Relaxed structures from a DFT study of a free-standing 4.97 nm thick (111) film of NiSi2 (Fm-3m); 48 atomic layers, both faces Si-terminated and cut 0.78 Å above the next Ni layer

They can include metastable forms, forms that only their symmetry keeps from distorting, and reference structures, such as a clean host or a free molecule. Many lattices were held, and may come from another functional.

A film (16 Ni and 32 Si atoms), relaxed in PBEsol:
48
Lattice="3.8064 0 0 1.9032 3.2965 0 0 0 63.2" pbc="T T F"
Si 3.806 2.198 7.604
Ni 1.903 1.099 8.303
Si 0 0 9.02
Si 1.903 1.099 10.601
Ni 0 0 11.376
Si 3.806 2.198 12.165
Si 0 0 13.715
Ni 3.806 2.198 14.501
Si 1.903 1.099 15.28
Si 3.806 2.198 16.832
Ni 1.903 1.099 17.618
Si 0 0 18.391
Si 1.903 1.099 19.947
Ni 0 0 20.722
Si 3.806 2.198 21.499
Si 0 0 23.054
Ni 3.806 2.198 23.826
Si 1.903 1.099 24.606
Si 3.806 2.198 26.157
Ni 1.903 1.099 26.933
Si 0 0 27.717
Si 1.903 1.099 29.264
Ni 0 0 30.044
Si 3.806 2.198 30.826
Si 0 0 32.374
Ni 3.806 2.198 33.156
Si 1.903 1.099 33.936
Si 3.806 2.198 35.483
Ni 1.903 1.099 36.267
Si 0 0 37.043
Si 1.903 1.099 38.594
Ni 0 0 39.374
Si 3.806 2.198 40.146
Si 0 0 41.701
Ni 3.806 2.198 42.478
Si 1.903 1.099 43.253
Si 3.806 2.198 44.809
Ni 1.903 1.099 45.582
Si 0 0 46.368
Si 1.903 1.099 47.92
Ni 0 0 48.699
Si 3.806 2.198 49.485
Si 0 0 51.035
Ni 3.806 2.198 51.824
Si 1.903 1.099 52.599
Si 3.806 2.198 54.18
Ni 1.903 1.099 54.897
Si 0 0 55.596

A film (16 Ni and 32 Si atoms), relaxed in r2SCAN:
48
Lattice="3.8064 0 0 1.9032 3.2965 0 0 0 63.2" pbc="T T F"
Si 3.806 2.198 7.616
Ni 1.903 1.099 8.323
Si 0 0 9.017
Si 1.903 1.099 10.607
Ni 0 0 11.386
Si 3.806 2.198 12.165
Si 0 0 13.715
Ni 3.806 2.198 14.498
Si 1.903 1.099 15.275
Si 3.806 2.198 16.828
Ni 1.903 1.099 17.611
Si 0 0 18.382
Si 1.903 1.099 19.941
Ni 0 0 20.718
Si 3.806 2.198 21.492
Si 0 0 23.05
Ni 3.806 2.198 23.824
Si 1.903 1.099 24.603
Si 3.806 2.198 26.159
Ni 1.903 1.099 26.933
Si 0 0 27.714
Si 1.903 1.099 29.268
Ni 0 0 30.044
Si 3.806 2.198 30.823
Si 0 0 32.377
Ni 3.806 2.198 33.156
Si 1.903 1.099 33.932
Si 3.806 2.198 35.486
Ni 1.903 1.099 36.267
Si 0 0 37.041
Si 1.903 1.099 38.597
Ni 0 0 39.376
Si 3.806 2.198 40.15
Si 0 0 41.708
Ni 3.806 2.198 42.482
Si 1.903 1.099 43.259
Si 3.806 2.198 44.818
Ni 1.903 1.099 45.589
Si 0 0 46.372
Si 1.903 1.099 47.925
Ni 0 0 48.702
Si 3.806 2.198 49.485
Si 0 0 51.035
Ni 3.806 2.198 51.814
Si 1.903 1.099 52.593
Si 3.806 2.198 54.183
Ni 1.903 1.099 54.877
Si 0 0 55.584
